Relaxed point defects in ZnTeHg3S3 (R3m)

Each is one defect in a periodic cell, named by the atoms that it adds and removes. Nearby atoms may have rearranged, and its site needn't be the most stable one. Unless it was free, the lattice is the bulk crystal's, which may come from another functional.

Hg in place of one Te atom (Hg19S18Te5Zn6, charge -2), loosely relaxed in r2SCAN:
48
Lattice="8.3508 -4.8214 3.5011 8.3508 4.8214 -3.5011 -4.1754 7.232 10.5034" pbc="T T T"
Hg 7.99 3.676 -1.575
S 10.245 1.227 -0.832
Hg 10.301 4.52 -0.027
Hg 4.483 0.149 0.136
Hg 12.393 0.14 0.068
Hg 6.21 4.851 0.297
Te 8.342 -0.021 2.347
S 4.393 0.237 2.623
S 12.224 0.216 2.576
S 2.132 3.418 2.695
S 10.469 3.658 2.668
S 6.187 3.619 2.773
Zn 12.379 2.499 3.127
Zn 4.237 2.496 3.211
Hg 8.38 2.499 3.563
Hg 2.033 5.855 3.573
Hg 10.359 -1.31 3.69
Hg 6.291 -1.222 3.724
Hg 10.342 6.016 3.709
Hg 0.064 1.745 3.779
Hg 6.357 6.021 3.772
Te 12.539 2.253 5.827
Te 4.17 2.349 5.9
S 4.207 9.656 5.956
S 2.019 5.891 6.135
S 6.149 -1.386 6.201
S 8.372 2.487 6.152
S 10.33 5.92 6.244
S -0.011 2.584 6.338
S 6.407 5.973 6.291
Zn 0.014 4.847 6.75
Zn 8.362 4.748 6.771
Hg 12.61 4.741 6.944
Hg 6.347 1.049 7.022
Hg 2.156 8.322 7.068
Hg 4.236 4.782 7.168
Hg 6.257 8.486 7.196
Te 8.356 4.812 9.432
Te 0.025 4.896 9.416
S 6.411 1.146 9.602
S 2.383 8.416 9.575
S 4.191 4.846 9.705
S -2.211 8.257 9.736
S 10.567 8.327 9.703
Zn 4.23 7.136 10.154
Hg 2.08 3.547 10.669
Hg 6.262 3.54 10.712
Zn 4.163 2.28 13.569

Hg in place of one Te atom (Hg19S18Te5Zn6, charge -4), loosely relaxed in r2SCAN:
48
Lattice="8.3508 -4.8214 3.5011 8.3508 4.8214 -3.5011 -4.1754 7.232 10.5034" pbc="T T T"
Hg 7.548 4.458 -1.608
Hg 12.481 0.242 -0.018
Hg 4.504 0.246 0.112
Hg 9.887 4.023 0.135
Hg 6.713 3.9 0.879
Te 8.362 -0.053 2.343
S 12.6 0.219 2.483
S 2.321 3.549 2.511
S 4.103 0.227 2.566
S 10.513 3.58 2.916
Zn 12.482 2.44 3.071
Zn 4.203 2.433 3.212
S 6.207 3.541 3.425
Hg 6.067 -1.093 3.542
Hg 10.684 -1.129 3.489
Hg 0.118 1.873 3.502
Hg 2.139 5.85 3.611
Hg 8.493 2.323 3.744
Hg 10.269 6.003 3.734
Hg 6.37 6.155 3.835
Te 12.628 2.248 5.792
Te 4.034 2.338 5.933
S 4.174 9.808 5.946
S 6.107 -1.31 6.038
S 2.035 5.895 6.145
S 8.404 2.45 6.318
S -0.023 2.575 6.285
S 10.309 5.902 6.264
S 6.446 6.035 6.36
Zn 0.008 4.83 6.706
Zn 8.355 4.732 6.831
Hg 6.269 1.046 6.961
Hg 12.624 4.723 6.963
Hg 2.211 8.361 7.037
Hg 4.316 4.802 7.121
Hg 6.149 8.639 7.176
Te -0.081 4.998 9.343
S 6.412 1.151 9.543
Te 8.382 4.839 9.456
S 2.403 8.387 9.523
S 6.08 8.361 9.621
S 4.179 4.825 9.658
S -2.187 8.354 9.66
Zn 4.214 7.111 10.146
Hg 1.971 3.588 10.457
Hg 6.266 3.527 10.663
S 2.154 3.67 12.951
Zn 4.129 2.485 13.613

Hg in place of one Te atom (Hg19S18Te5Zn6, charge +1, atomic moments summing to 0.6 μB), loosely relaxed in r2SCAN:
48
Lattice="8.3508 -4.8214 3.5011 8.3508 4.8214 -3.5011 -4.1754 7.232 10.5034" pbc="T T T"
Hg 8.388 4.796 -1.181
S 1.959 1.119 -0.805
S 14.725 1.105 -0.804
Hg 12.45 0.039 0.109
Hg 4.225 0.052 0.107
Hg 6.147 3.634 0.091
Hg 10.631 3.591 0.12
Te 8.349 0.034 2.34
S 4.227 0.128 2.63
S 12.462 0.142 2.623
S 2.189 3.478 2.638
S 6.163 3.542 2.673
S 10.521 3.546 2.659
Zn 4.208 2.388 3.222
Zn 12.483 2.389 3.215
Hg 6.298 -1.238 3.615
Hg 10.415 -1.206 3.607
Hg 8.333 2.461 3.676
Hg -0.004 2.756 3.683
Hg 2.086 6.006 3.66
Hg 6.286 5.957 3.669
Hg 10.423 5.971 3.67
Te 4.176 2.364 5.869
Te 12.545 2.365 5.861
S 6.153 -1.339 6.147
S -0.001 2.476 6.169
S 8.367 2.506 6.187
S 1.972 5.922 6.172
S 6.367 5.938 6.184
S 10.308 5.953 6.194
S 4.177 9.746 6.178
Zn 0.011 4.77 6.732
Zn 8.34 4.793 6.721
Hg 4.172 4.823 7.149
Hg 12.488 4.823 7.121
Hg 2.088 8.398 7.119
Hg 6.266 8.382 7.118
Hg 6.296 1.224 7.177
Te 0.011 4.811 9.378
Te 8.334 4.815 9.374
S 2.229 8.382 9.635
S 6.093 8.412 9.641
S 6.375 1.086 9.689
S 4.184 4.916 9.679
Zn 4.16 7.193 10.188
Hg 6.237 3.546 10.643
Hg 2.12 3.593 10.637
Zn 4.173 2.375 13.451

Hg in place of one Te atom (Hg19S18Te5Zn6, charge -1, atomic moments summing to 0.7 μB), loosely relaxed in r2SCAN:
48
Lattice="8.3508 -4.8214 3.5011 8.3508 4.8214 -3.5011 -4.1754 7.232 10.5034" pbc="T T T"
Hg 8.082 3.547 -1.577
S 14.758 1.096 -0.775
S 10.248 1.239 -0.816
Hg 4.43 0.146 0.133
Hg 12.402 0.139 0.061
Hg 10.262 4.442 0.182
Hg 6.323 4.782 0.404
Te 8.339 -0.001 2.326
S 4.247 0.207 2.643
S 12.403 0.179 2.606
S 2.085 3.413 2.677
S 10.498 3.656 2.687
S 6.155 3.637 2.757
Zn 12.435 2.469 3.13
Zn 4.189 2.487 3.175
Hg 0.058 1.81 3.6
Hg 8.356 2.49 3.573
Hg 2.017 5.872 3.6
Hg 10.389 -1.281 3.65
Hg 6.271 -1.205 3.693
Hg 10.352 6.12 3.706
Hg 6.348 6.115 3.778
Te 12.508 2.253 5.832
Te 4.205 2.359 5.873
S 4.195 9.649 5.962
S 8.367 2.498 6.14
S 2.014 5.881 6.142
S 6.178 -1.383 6.185
S 10.325 5.926 6.225
S -0.016 2.572 6.256
S 6.398 5.976 6.277
Zn 0.015 4.82 6.753
Zn 8.357 4.758 6.764
Hg 12.596 4.755 6.941
Hg 6.354 1.059 7.06
Hg 2.121 8.315 7.056
Hg 4.234 4.786 7.169
Hg 6.264 8.484 7.189
Te 8.343 4.819 9.428
Te 0.04 4.885 9.423
S 6.414 1.134 9.621
S 2.345 8.422 9.58
S 4.183 4.853 9.701
S -2.209 8.277 9.737
Zn 4.21 7.143 10.128
Hg 2.087 3.543 10.692
Hg 6.251 3.544 10.707
Zn 4.18 2.275 13.576

Hg in place of one Te atom (Hg19S18Te5Zn6, charge -3, atomic moments summing to 0.7 μB), loosely relaxed in r2SCAN:
48
Lattice="8.3508 -4.8214 3.5011 8.3508 4.8214 -3.5011 -4.1754 7.232 10.5034" pbc="T T T"
Hg 7.485 4.415 -1.595
S 10.211 1.325 -0.839
Hg 12.415 0.275 -0.037
Hg 4.45 0.193 0.115
Hg 9.957 4.184 0.156
Hg 6.666 3.904 0.895
Te 8.361 -0.024 2.344
S 12.581 0.18 2.469
S 2.304 3.531 2.521
S 4.152 0.185 2.605
S 10.558 3.567 2.789
Zn 12.527 2.394 3.074
Zn 4.191 2.408 3.251
S 6.202 3.527 3.426
Hg 10.656 -1.16 3.472
Hg 0.262 1.86 3.523
Hg 6.132 -1.157 3.584
Hg 2.135 5.854 3.628
Hg 10.263 5.994 3.717
Hg 8.531 2.35 3.751
Hg 6.337 6.137 3.8
Te 12.587 2.265 5.785
Te 4.079 2.301 5.961
S 4.158 9.784 5.956
S 6.237 -1.427 6.097
S -0.039 2.551 6.208
S 2.034 5.894 6.153
S 10.309 5.913 6.243
S 8.412 2.471 6.306
S 6.42 6.059 6.329
Zn 0.003 4.812 6.67
Zn 8.339 4.769 6.811
Hg 6.319 0.987 6.971
Hg 12.613 4.735 6.965
Hg 2.167 8.38 7.038
Hg 4.312 4.794 7.122
Hg 6.155 8.633 7.188
Te -0.077 4.951 9.316
Te 8.349 4.876 9.44
S 2.338 8.398 9.534
S 6.404 1.146 9.551
S 4.204 4.902 9.661
S -2.213 8.333 9.682
Zn 4.203 7.2 10.15
Hg 2.018 3.615 10.447
Hg 6.266 3.539 10.679
S 2.138 3.649 12.953
Zn 4.096 2.454 13.624

Zn in place of one S atom (Hg18S17Te6Zn7, charge +2), relaxed in r2SCAN:
48
Lattice="8.3508 -4.8214 3.5011 8.3508 4.8214 -3.5011 -4.1754 7.232 10.5034" pbc="T T T"
Te 8.342 4.844 -1.037
S 6.364 1.196 -0.798
Hg 10.539 3.626 0.061
Hg 12.279 -0.172 0.182
Hg 4.145 0.277 0.183
Hg 6.254 3.63 0.24
Te 8.309 -0.107 2.374
S 10.587 3.473 2.611
S 4.232 0.145 2.695
S 12.61 0.17 2.668
S 2.304 3.665 2.712
S 6.153 3.609 2.75
Zn 4.216 2.421 3.306
Zn 12.587 2.443 3.262
Hg 6.194 -1.434 3.546
Hg 8.356 2.424 3.462
Hg 0.177 2.507 3.601
Hg 6.24 6.092 3.603
Hg 2.237 6.16 3.574
Hg 10.376 5.776 3.677
Hg 10.531 -0.813 3.762
Te 12.634 2.764 5.902
Te 4.075 2.394 5.957
S 6.25 -1.339 6.111
S 0.077 2.459 6.134
S 8.48 2.553 6.069
S 2.152 6.008 6.108
S 6.405 5.957 6.139
S 4.134 9.783 6.133
S 10.224 6.01 6.178
Hg 6.462 1.132 6.303
Hg 12.815 5.451 6.669
Zn 8.335 4.791 6.786
Zn 0.727 4.463 6.892
Hg 4.339 4.859 7.149
Hg 6.095 8.295 7.155
Hg 1.863 8.359 7.233
Zn -2.339 6.147 8.788
Te -0.081 4.909 9.325
Te 8.06 4.601 9.426
S 4.046 4.971 9.648
S 10.339 8.217 9.679
S 6.118 8.371 9.664
Hg 5.868 3.003 10.139
Zn 4.153 7.245 10.22
Zn 12.36 7.25 10.373
Hg 2.184 3.556 10.682
S 6.026 3.49 13.137

Zn in place of one S atom (Hg18S17Te6Zn7, charge +4), loosely relaxed in r2SCAN:
48
Lattice="8.3508 -4.8214 3.5011 8.3508 4.8214 -3.5011 -4.1754 7.232 10.5034" pbc="T T T"
Te 8.331 4.807 -1.235
S 6.422 1.32 -0.878
Hg 10.446 3.599 0.012
Hg 12.444 -0.16 0.209
Hg 6.31 3.843 0.28
Hg 4.752 0.005 0.356
Te 8.379 -0.097 2.294
S 10.568 3.474 2.525
S 4.159 0.156 2.706
S 12.61 0.19 2.667
S 2.251 3.589 2.67
S 6.179 3.57 2.725
Zn 12.567 2.48 3.107
Zn 4.201 2.45 3.217
Hg 8.393 2.403 3.475
Hg 2.298 6.019 3.489
Hg 6.283 6.047 3.527
Hg 6.232 -1.198 3.616
Hg 0.145 2.385 3.556
Hg 10.469 5.754 3.583
Hg 10.548 -0.785 3.764
Te 12.671 2.649 5.79
Te 4.123 2.386 5.874
S 8.544 2.524 6.049
S 2.144 5.918 6.044
S 6.268 -1.332 6.132
S 0.092 2.352 6.088
S 6.351 5.909 6.055
S 10.148 6.022 6.086
S 3.992 9.955 6.213
Hg 6.518 1.139 6.297
Zn 8.249 4.745 6.627
Zn 0.681 4.384 6.739
Hg 4.334 4.781 7.14
Hg 11.928 4.709 7.35
Hg 6.652 8.025 7.311
Hg 1.738 8.068 7.277
Te -0.085 4.94 9.22
Te 8.249 4.659 9.34
Zn -2.338 6.093 9.394
S 3.977 5.042 9.596
S 10.14 8.508 9.553
S 6.174 8.343 9.678
Zn 4.141 7.329 10.133
Hg 2.205 3.494 10.607
Hg 6.039 4.162 10.831
S 5.865 3.509 13.18
Zn 3.694 2.646 13.664

Zn in place of one S atom (Hg18S17Te6Zn7, charge -2), loosely relaxed in r2SCAN:
48
Lattice="8.3508 -4.8214 3.5011 8.3508 4.8214 -3.5011 -4.1754 7.232 10.5034" pbc="T T T"
Te 8.362 4.707 -1.045
S 6.305 1.189 -0.828
Hg 12.429 -0.192 0.144
Hg 4.096 0.063 0.126
Hg 10.531 3.514 0.185
Hg 6.147 3.613 0.221
Te 8.327 0.026 2.372
S 12.453 0.051 2.711
S 4.162 0.153 2.665
S 10.625 3.483 2.691
S 6.13 3.619 2.747
S 10.201 -3.612 2.845
S 2.276 3.66 2.819
Zn 12.582 2.317 3.3
Zn 4.2 2.423 3.419
Hg 0.103 2.434 3.531
Hg 6.199 -1.31 3.557
Hg 8.374 2.498 3.668
Hg 6.228 6.134 3.652
Hg 10.388 -1.174 3.801
Te 4.556 2.166 6.04
Te 12.613 2.771 5.951
S 6.169 -1.434 6.081
S 0.125 2.474 6.112
S 10.168 5.942 6.116
S 2.321 5.972 6.079
S 4.066 9.739 6.069
S 8.233 2.491 6.161
S 6.444 6.015 6.177
Zn 0.443 4.725 6.434
Zn 8.316 4.717 6.754
Hg 10.427 1.473 6.994
Hg 6.115 8.534 7.039
Hg 2.215 1.233 7.096
Hg 4.364 4.709 7.084
Hg 2.097 8.427 7.104
Hg 6.433 0.514 7.906
Te -0.067 4.907 9.175
Te 8.072 4.532 9.461
S 3.91 5.063 9.612
S 6.157 8.334 9.608
S 10.456 8.237 9.762
Zn 7.011 1.509 10.223
Zn 4.135 7.301 10.195
Hg 4.385 0.95 10.269
Zn 12.471 7.121 10.303
Hg 1.715 3.54 10.757
Hg 5.541 3.557 10.788

Zn in place of one S atom (Hg18S17Te6Zn7, charge -4), loosely relaxed in r2SCAN:
48
Lattice="8.3508 -4.8214 3.5011 8.3508 4.8214 -3.5011 -4.1754 7.232 10.5034" pbc="T T T"
Te 8.385 4.871 -0.987
S 6.258 1.221 -0.825
Hg 12.687 -0.095 0.081
Hg 4.077 0.018 0.118
Hg 6.166 3.624 0.115
Hg 10.55 3.569 0.117
Te 8.353 0.011 2.293
S 12.479 0.075 2.633
S 10.639 3.484 2.639
S 2.146 3.574 2.618
S 4.209 0.156 2.652
S 6.105 3.593 2.651
S 6.519 -3.707 2.801
Zn 12.586 2.311 3.244
Zn 4.111 2.449 3.226
Hg 8.345 2.479 3.539
Hg 6.34 6.158 3.525
Hg 10.447 -1.39 3.557
Hg -0.107 2.625 3.601
Hg 6.264 -1.228 3.677
Te 4.344 2.368 5.831
Te 12.539 2.532 5.856
S 8.361 2.628 6.023
S 0.239 2.334 6.133
S 2.045 5.97 6.056
S 6.436 6.043 6.07
S 6.079 -1.208 6.173
S 10.286 5.945 6.183
S 3.975 9.694 6.526
Zn 0.286 4.593 6.659
Zn 8.356 4.845 6.737
Hg 4.247 4.912 6.93
Hg 10.384 1.255 6.975
Hg 6.187 8.517 7.032
Hg 1.791 8.371 7.122
Hg 2.349 1.095 7.219
Hg 12.606 5.182 7.365
Hg 6.478 1.357 7.666
Te 8.01 4.728 9.395
Te 0.139 4.763 9.384
S 3.991 5.285 9.42
S 6.227 8.418 9.634
Zn 6.554 0.789 10.127
Hg 5.461 3.123 10.149
Zn 4.161 7.455 10.113
Zn -4.058 7.169 10.373
Hg 2.227 3.639 10.767
S 6.165 3.484 13.092

Zn in place of one S atom (Hg18S17Te6Zn7, charge -1, atomic moments summing to 0.6 μB), relaxed in r2SCAN:
48
Lattice="8.3508 -4.8214 3.5011 8.3508 4.8214 -3.5011 -4.1754 7.232 10.5034" pbc="T T T"
Te 8.335 4.696 -1.051
S 6.29 1.191 -0.802
Hg 4.081 0.09 0.126
Hg 10.516 3.506 0.178
Hg 6.132 3.636 0.229
Te 8.332 0.013 2.392
S 12.459 0.077 2.702
S 4.143 0.15 2.667
S 10.624 3.487 2.689
S 10.167 -3.606 2.834
S 6.13 3.616 2.757
S 2.307 3.671 2.836
Zn 12.596 2.342 3.296
Hg 6.175 -1.304 3.547
Hg 0.142 2.405 3.516
Zn 4.223 2.405 3.453
Hg 8.364 2.497 3.642
Hg 6.213 6.104 3.673
Hg 10.409 -1.166 3.817
Te 12.682 2.834 5.942
S 6.2 -1.415 6.085
Te 4.602 2.138 6.102
S 0.137 2.396 6.103
S 2.288 5.965 6.073
S 10.181 5.992 6.143
S 4.014 9.766 6.136
S 8.315 2.523 6.15
S 6.425 6.018 6.195
Zn 0.484 4.623 6.382
Zn 8.319 4.752 6.768
Hg 10.508 1.498 6.992
Hg 12.67 5.688 6.969
Hg 6.09 8.527 7.049
Hg 2.235 1.2 7.093
Hg 4.347 4.689 7.088
Hg 2.046 8.422 7.145
Hg 6.723 0.578 7.775
Te -0.183 4.964 9.085
Te 8.04 4.506 9.478
S 3.909 5.052 9.625
S 6.144 8.325 9.605
S 10.391 8.271 9.668
Zn 6.887 1.372 10.195
Zn 4.12 7.311 10.222
Zn 12.403 7.185 10.311
Hg 1.77 3.617 10.618
Hg 8.25 7.038 10.642
Hg 5.549 3.52 10.786

Zn in place of one S atom (Hg18S17Te6Zn7, charge -3, atomic moments summing to 0.7 μB), loosely relaxed in r2SCAN:
48
Lattice="8.3508 -4.8214 3.5011 8.3508 4.8214 -3.5011 -4.1754 7.232 10.5034" pbc="T T T"
Te 8.404 4.728 -0.987
S 6.315 1.192 -0.809
S 1.931 1.162 -0.726
S 14.77 1.038 -0.545
Hg 4.101 0.03 0.119
Hg 12.507 -0.153 0.159
Hg 10.582 3.525 0.179
Hg 6.142 3.611 0.183
Te 8.399 0.016 2.343
S 4.209 0.148 2.664
S 12.45 0.055 2.709
S 10.663 3.513 2.685
S 6.15 3.579 2.721
S 2.264 3.629 2.815
Zn 12.596 2.312 3.284
Zn 4.206 2.418 3.422
Hg 0.015 2.484 3.513
Hg 6.266 -1.238 3.594
Hg 8.445 2.496 3.622
Hg 6.244 6.077 3.628
Hg 10.403 -1.314 3.792
Te 12.601 2.644 5.912
Te 4.577 2.206 6.042
S 2.183 5.989 6.044
S 6.141 -1.344 6.11
S 0.103 2.47 6.094
S 8.231 2.511 6.111
S 6.401 6.006 6.149
S 10.127 5.992 6.054
S 4.062 9.714 6.194
Zn 0.281 4.76 6.367
Zn 8.326 4.745 6.696
Hg 12.563 5.558 6.861
Zn 4.246 11.931 6.872
Hg 10.387 1.437 6.969
Hg 4.263 4.75 7.041
Hg 6.165 8.513 6.995
Hg 2.227 1.308 7.068
Zn -1.636 6.079 7.09
Hg 2.025 8.437 7.132
Hg 6.534 0.675 8.019
Te 0.014 4.866 9.168
Te 8.148 4.655 9.381
S 3.847 5.159 9.524
S 6.211 8.372 9.591
Zn 4.189 7.338 10.145
Hg 5.534 3.488 10.448
Hg 1.671 3.599 10.981

Zn in place of one Te atom (Hg18S18Te5Zn7, charge +2), loosely relaxed in r2SCAN:
48
Lattice="8.3508 -4.8214 3.5011 8.3508 4.8214 -3.5011 -4.1754 7.232 10.5034" pbc="T T T"
Zn 8.355 4.804 -1.037
S 10.288 1.228 -0.884
S 1.951 1.136 -0.787
S 14.732 1.132 -0.79
Hg 4.184 0.029 0.094
Hg 12.484 0.037 0.08
Hg 6.036 3.492 0.141
Hg 10.667 3.516 0.152
Te 8.356 0.061 2.336
S 4.152 0.127 2.634
S 12.566 0.129 2.625
S 2.179 3.494 2.637
S 6.167 3.569 2.64
S 10.55 3.562 2.645
Zn 4.192 2.414 3.206
Zn 12.533 2.411 3.208
Hg 6.297 -1.211 3.616
Hg 10.423 -1.19 3.609
Hg 0.002 2.63 3.633
Hg 8.354 2.468 3.677
Hg 2.049 6.026 3.663
Hg 6.294 6.042 3.657
Hg 10.443 6.037 3.67
Te 4.207 2.388 5.854
Te 12.517 2.37 5.852
S 6.184 -1.321 6.142
S 0.014 2.497 6.142
S 8.354 2.539 6.177
S 1.987 5.936 6.174
S 6.368 5.952 6.166
S 10.333 5.965 6.182
S 4.174 9.762 6.19
Zn 0.01 4.8 6.706
Zn 8.356 4.827 6.702
Hg 2.078 8.406 7.049
Hg 12.502 4.827 7.122
Hg 6.266 8.396 7.058
Hg 6.304 1.227 7.191
Hg 4.182 4.828 7.161
Te 0.054 4.817 9.361
Te 8.29 4.82 9.363
S 2.221 8.438 9.614
S 6.367 1.105 9.698
S 4.184 4.975 9.682
Zn 4.172 7.253 10.2
Hg 2.158 3.589 10.645
Hg 6.204 3.554 10.65
Zn 4.169 2.388 13.476

Zn in place of one Te atom (Hg18S18Te5Zn7, charge -2), loosely relaxed in r2SCAN:
48
Lattice="8.3508 -4.8214 3.5011 8.3508 4.8214 -3.5011 -4.1754 7.232 10.5034" pbc="T T T"
Zn 8.354 4.326 -1.374
S 6.488 1.335 -0.88
S 10.209 1.332 -0.857
Hg 4.364 0.206 0.045
Hg 12.344 0.188 -0.005
Hg 6.166 4.479 -0.046
Hg 10.531 4.453 -0.031
Hg 8.358 6.191 0.626
Te 8.36 0 2.36
S 12.188 0.216 2.54
S 4.51 0.225 2.592
S 10.531 3.668 2.643
S 2.153 3.338 2.709
S 6.207 3.652 2.65
Zn 12.429 2.476 3.143
Zn 4.293 2.493 3.156
Hg 8.376 2.54 3.555
Hg 2.037 5.757 3.56
Hg 6.39 -1.342 3.745
Hg 10.332 -1.328 3.734
Hg 10.416 6.044 3.715
Hg 6.263 6.01 3.755
Te 12.496 2.276 5.828
Te 4.218 2.382 5.876
S 4.186 9.646 5.972
S 8.378 2.476 6.137
S 1.976 5.968 6.127
S 6.21 -1.473 6.225
S 10.308 5.961 6.237
S 6.389 5.961 6.267
S -0.022 2.586 6.371
Zn -0.014 4.891 6.72
Zn 8.353 4.741 6.757
Hg 12.569 4.789 6.946
Hg 6.351 0.972 6.994
Hg 2.158 8.44 7.13
Hg 4.15 4.832 7.154
Hg 6.215 8.475 7.155
Te 8.343 4.841 9.409
Te 0.014 4.896 9.396
S 6.374 1.171 9.581
S 4.153 4.969 9.685
S -2.246 8.282 9.677
S 10.583 8.279 9.694
Zn 4.165 7.274 10.162
Zn 12.532 7.019 10.286
Hg 2.079 3.631 10.691
Hg 6.216 3.611 10.669

Zn in place of one Te atom (Hg18S18Te5Zn7, charge -4), relaxed in r2SCAN:
48
Lattice="8.3508 -4.8214 3.5011 8.3508 4.8214 -3.5011 -4.1754 7.232 10.5034" pbc="T T T"
Zn 8.328 4.693 -1.425
Hg 12.48 0.213 0.048
Hg 4.263 0.24 0.092
Hg 6.736 3.843 0.334
Hg 9.956 3.855 0.307
Te 8.355 -0.055 2.357
S 12.589 0.2 2.54
S 4.112 0.25 2.58
S 2.252 3.541 2.555
S 6.199 3.57 2.987
S 10.508 3.557 2.954
Zn 12.494 2.422 3.127
Zn 4.2 2.475 3.168
Hg 6.06 -1.094 3.545
Hg 10.648 -1.108 3.548
Hg 0.01 1.874 3.634
Hg 2.116 5.862 3.589
Hg 8.355 2.372 3.701
Hg 6.354 6.045 3.737
Hg 10.329 6.023 3.686
Te 12.603 2.331 5.834
Te 4.107 2.366 5.877
S 6.078 -1.29 6.051
S 1.993 5.957 6.134
S 4.184 9.858 6.057
S 10.313 5.93 6.221
S 8.363 2.462 6.266
S -0.012 2.576 6.304
S 6.407 5.967 6.273
Zn 0.01 4.836 6.711
Zn 8.359 4.751 6.76
Hg 6.259 1.04 7.031
Hg 4.202 4.832 7.098
Hg 12.552 4.754 7.089
Hg 2.218 8.457 7.123
Hg 6.166 8.529 7.164
Te -0.087 4.94 9.359
Te 8.429 4.857 9.393
S 6.384 1.125 9.585
S 4.157 4.783 9.64
S 6.064 8.243 9.613
S 2.306 8.266 9.585
Zn 4.172 7.056 10.172
Hg 1.974 3.586 10.575
Hg 6.308 3.554 10.569
S 2.179 3.63 13.067
S 6.173 3.616 13.063
Zn 4.177 2.545 13.814

Zn in place of one Te atom (Hg18S18Te5Zn7, charge +1, atomic moments summing to 0.6 μB), loosely relaxed in r2SCAN:
48
Lattice="8.3508 -4.8214 3.5011 8.3508 4.8214 -3.5011 -4.1754 7.232 10.5034" pbc="T T T"
S 6.412 1.21 -0.861
Zn 8.373 4.823 -0.889
S 1.955 1.102 -0.782
S 14.708 1.102 -0.796
S 10.27 1.252 -0.848
Hg 6.238 3.76 -0.003
Hg 4.269 0.049 0.103
Hg 12.396 0.052 0.097
Hg 10.507 3.786 0.054
Te 8.348 0.035 2.338
S 4.27 0.135 2.626
S 12.45 0.138 2.62
S 2.196 3.476 2.642
S 10.548 3.55 2.625
S 6.171 3.557 2.602
Zn 4.236 2.399 3.194
Zn 12.495 2.392 3.205
Hg 6.316 -1.248 3.632
Hg 10.403 -1.22 3.617
Hg 8.345 2.484 3.637
Hg 6.285 5.955 3.65
Hg 0.019 2.642 3.662
Hg 2.07 6.019 3.663
Hg 10.445 5.962 3.657
Te 4.19 2.371 5.856
Te 12.536 2.356 5.858
S 6.179 -1.352 6.159
S 0.01 2.48 6.168
S 8.363 2.521 6.159
S 1.975 5.929 6.174
S 6.367 5.948 6.166
S 10.319 5.965 6.18
S 4.177 9.748 6.181
Zn 0.008 4.775 6.721
Zn 8.347 4.807 6.705
Hg 12.485 4.81 7.121
Hg 2.078 8.405 7.12
Hg 6.271 8.378 7.142
Hg 6.301 1.229 7.174
Hg 4.18 4.811 7.154
Te 0.002 4.813 9.375
Te 8.327 4.817 9.372
S 6.37 1.09 9.684
S 4.186 4.952 9.681
Zn 4.175 7.241 10.185
Hg 2.124 3.613 10.64
Hg 6.237 3.551 10.659
Zn 4.155 2.378 13.402

Zn in place of one Te atom (Hg18S18Te5Zn7, charge -1, atomic moments summing to 0.6 μB), loosely relaxed in r2SCAN:
48
Lattice="8.3508 -4.8214 3.5011 8.3508 4.8214 -3.5011 -4.1754 7.232 10.5034" pbc="T T T"
Zn 8.439 4.511 -1.39
S 10.094 1.42 -0.848
Hg 6.366 3.86 -0.151
Hg 12.189 0.222 -0.001
Hg 4.122 0.084 0.141
Hg 10.404 4.597 0.378
Te 8.359 0.004 2.355
S 12.426 0.14 2.542
S 6.259 3.612 2.568
S 4.333 0.172 2.673
S 2.251 3.485 2.655
S 10.641 3.605 2.731
Zn 4.319 2.482 3.144
Zn 12.585 2.372 3.17
Hg 8.393 2.503 3.585
Hg 2.037 5.914 3.626
Hg 6.341 -1.336 3.678
Hg 10.464 -1.197 3.656
Hg 0.203 1.885 3.737
Hg 6.308 5.98 3.663
Hg 10.411 6.096 3.729
Te 12.516 2.316 5.841
Te 4.255 2.357 5.867
S 8.37 2.498 6.144
S 4.129 9.685 6.059
S 6.366 -1.527 6.223
S -0.004 2.553 6.246
S 6.377 5.941 6.193
S 1.98 5.953 6.163
S 10.304 5.97 6.239
Zn -0.002 4.835 6.72
Zn 8.34 4.767 6.758
Hg 12.529 4.794 7.027
Hg 6.363 0.971 7.066
Hg 4.179 4.814 7.139
Hg 2.078 8.445 7.152
Hg 6.176 8.403 7.169
Te -0.049 4.831 9.393
Te 8.303 4.873 9.413
S 6.374 1.129 9.625
S 4.172 4.957 9.674
S 10.481 8.297 9.684
S 2.134 8.36 9.655
Zn 12.439 7.103 10.205
Zn 4.121 7.26 10.172
Hg 6.24 3.565 10.674
Hg 2.105 3.666 10.658
S 6.044 3.516 13.192

Zn in place of one Te atom (Hg18S18Te5Zn7, charge -3, atomic moments summing to 0.6 μB), relaxed in r2SCAN:
48
Lattice="8.3508 -4.8214 3.5011 8.3508 4.8214 -3.5011 -4.1754 7.232 10.5034" pbc="T T T"
Zn 7.955 4.75 -1.429
S 10.165 1.22 -0.838
Hg 12.364 0.246 0.051
Hg 4.133 0.077 0.18
Hg 6.824 3.469 0.372
Hg 9.801 4.095 0.388
Te 8.349 -0.057 2.388
S 12.7 0.156 2.545
S 2.397 3.682 2.539
S 4.039 0.176 2.672
S 6.252 3.5 2.936
S 10.589 3.553 2.879
Zn 12.573 2.382 3.14
Zn 4.233 2.432 3.192
Hg 0.424 2.01 3.334
Hg 10.694 -1.108 3.484
Hg 6.057 -1.14 3.57
Hg 6.399 6.014 3.616
Hg 8.477 2.357 3.743
Hg 2.126 6.025 3.66
Hg 10.313 6.038 3.703
Te 12.609 2.379 5.847
Te 4.134 2.353 5.891
S 6.213 -1.375 6.088
S 0.02 2.53 6.1
S 4.152 9.878 6.135
S 10.311 5.941 6.228
S 1.986 5.968 6.181
S 6.4 5.972 6.188
S 8.352 2.487 6.276
Zn 0.004 4.771 6.655
Zn 8.344 4.782 6.77
Hg 6.258 0.979 7.034
Hg 4.222 4.846 7.093
Hg 12.568 4.794 7.158
Hg 2.158 8.504 7.168
Hg 6.16 8.458 7.183
Te -0.131 4.87 9.311
Te 8.369 4.89 9.415
S 6.391 1.116 9.586
S 4.21 4.834 9.641
S 2.189 8.152 9.637
Zn 4.177 7.105 10.206
Hg 2.027 3.656 10.501
Hg 6.314 3.507 10.637
S 2.088 3.649 13.011
S 6.11 3.589 13.133
Zn 4.059 2.59 13.793
